Relaxed structures: P63/mmc Zr(0001) on P6/mmm NbAu2(11-20)

5 cells of Zr(0001) on 2 of NbAu2(11-20), with [1-100] along [0001]; the film is strained by −0.4% and −2.5% in the plane and +1.0% along its normal. The learned potential PET-MAD placed the film on the substrate, for up to three pairs of terminations. DFT then relaxed up to 6 Å on each side of the interface, with the rest of the substrate held and the rest of the film rigid, and the same atoms of each slab alone.

The interface (20 Au, 10 Nb and 25 Zr atoms), relaxed in r2SCAN+rVV10:
55
Lattice="-5.467 0 0 -2.7335 -8.0547 0 0 0 35.84" pbc="T T F"
Au -6.829 -5.466 6.854
Au -4.096 -5.466 6.854
Au -4.101 -2.587 6.857
Au -1.368 -2.587 6.857
Nb -8.199 -8.051 7.187
Nb -5.465 -8.051 7.187
Nb -5.47 -4.026 9.219
Nb -2.737 -4.026 9.219
Au -6.834 -6.696 9.326
Au -4.1 -6.696 9.326
Au -4.102 -1.357 9.328
Au -1.369 -1.357 9.328
Au -6.834 -5.37 11.626
Au -4.1 -5.37 11.626
Au -4.1 -2.685 11.626
Au -1.367 -2.685 11.626
Nb -2.733 0 11.626
Nb 0 0 11.626
Au -6.847 -6.686 13.941
Au -4.109 -6.687 13.941
Nb -2.727 -4.027 13.938
Au -4.085 -1.365 13.94
Au -1.357 -1.365 13.941
Nb -5.467 -4.026 14.022
Nb -5.471 -8.004 16.122
Nb -5.469 -0.046 16.122
Au -6.841 -5.435 16.39
Au -4.068 -5.434 16.381
Au -4.078 -2.62 16.379
Au -1.385 -2.617 16.385
Zr -2.72 -4.029 18.663
Zr -2.714 -7.202 18.811
Zr -5.452 -5.719 18.822
Zr -5.454 -2.343 18.816
Zr -2.719 -0.859 18.808
Zr -3.518 -5.625 21.303
Zr -6.304 -4.036 21.268
Zr -3.524 -2.445 21.3
Zr -6.282 -7.287 21.378
Zr -0.816 -0.782 21.372
Zr -2.703 -7.252 23.952
Zr -5.436 -5.641 23.952
Zr -2.703 -4.03 23.952
Zr -5.436 -2.419 23.952
Zr -2.703 -0.808 23.952
Zr -6.312 -7.259 26.576
Zr -3.578 -5.649 26.576
Zr -6.312 -4.038 26.576
Zr -3.578 -2.427 26.576
Zr -0.845 -0.816 26.576
Zr -2.728 -7.265 29.021
Zr -5.461 -5.654 29.021
Zr -2.728 -4.043 29.021
Zr -5.461 -2.432 29.021
Zr -2.728 -0.821 29.021

The slab of P6/mmm NbAu2(11-20) alone (20 Au and 10 Nb atoms), relaxed in r2SCAN+rVV10:
30
Lattice="-5.467 0 0 -2.7335 -8.0547 0 0 0 23.04" pbc="T T F"
Au -6.829 -5.466 6.745
Au -4.096 -5.466 6.745
Au -4.101 -2.587 6.748
Au -1.368 -2.587 6.748
Nb -8.199 -8.051 7.078
Nb -5.465 -8.051 7.078
Nb -5.47 -4.026 9.11
Nb -2.737 -4.026 9.11
Au -6.834 -6.696 9.217
Au -4.1 -6.696 9.217
Au -4.102 -1.357 9.218
Au -1.369 -1.357 9.218
Au -6.834 -5.37 11.516
Au -4.1 -5.37 11.516
Au -4.1 -2.685 11.516
Au -1.367 -2.685 11.516
Nb -2.733 0 11.516
Nb 0 0 11.516
Au -6.856 -6.696 13.819
Au -4.123 -6.696 13.819
Au -4.085 -1.358 13.818
Au -1.351 -1.359 13.819
Nb -5.47 -4.027 13.928
Nb -2.736 -4.027 13.928
Nb -2.739 -0.001 15.962
Nb -0.003 -0.001 15.962
Au -6.829 -5.446 16.268
Au -4.096 -5.444 16.267
Au -4.115 -2.612 16.266
Au -1.382 -2.612 16.266

The strained slab of P63/mmc Zr(0001) alone (25 Zr atoms), relaxed in r2SCAN+rVV10:
25
Lattice="-5.467 0 0 -2.7335 -8.0547 0 0 0 24" pbc="T T F"
Zr -2.705 -7.239 6.906
Zr -5.424 -5.628 6.906
Zr -2.7 -4.024 6.906
Zr -5.432 -2.402 6.906
Zr -2.692 -0.802 6.906
Zr -6.267 -7.256 9.345
Zr -3.533 -5.645 9.349
Zr -6.266 -4.034 9.346
Zr -3.533 -2.423 9.347
Zr -0.8 -0.812 9.348
Zr -2.677 -7.242 12.003
Zr -5.41 -5.631 12.003
Zr -2.677 -4.02 12.003
Zr -5.41 -2.409 12.003
Zr -2.677 -0.798 12.003
Zr -6.286 -7.249 14.627
Zr -3.552 -5.638 14.627
Zr -6.286 -4.027 14.627
Zr -3.552 -2.416 14.627
Zr -0.819 -0.805 14.627
Zr -2.702 -7.255 17.072
Zr -5.435 -5.644 17.072
Zr -2.702 -4.033 17.072
Zr -5.435 -2.422 17.072
Zr -2.702 -0.811 17.072
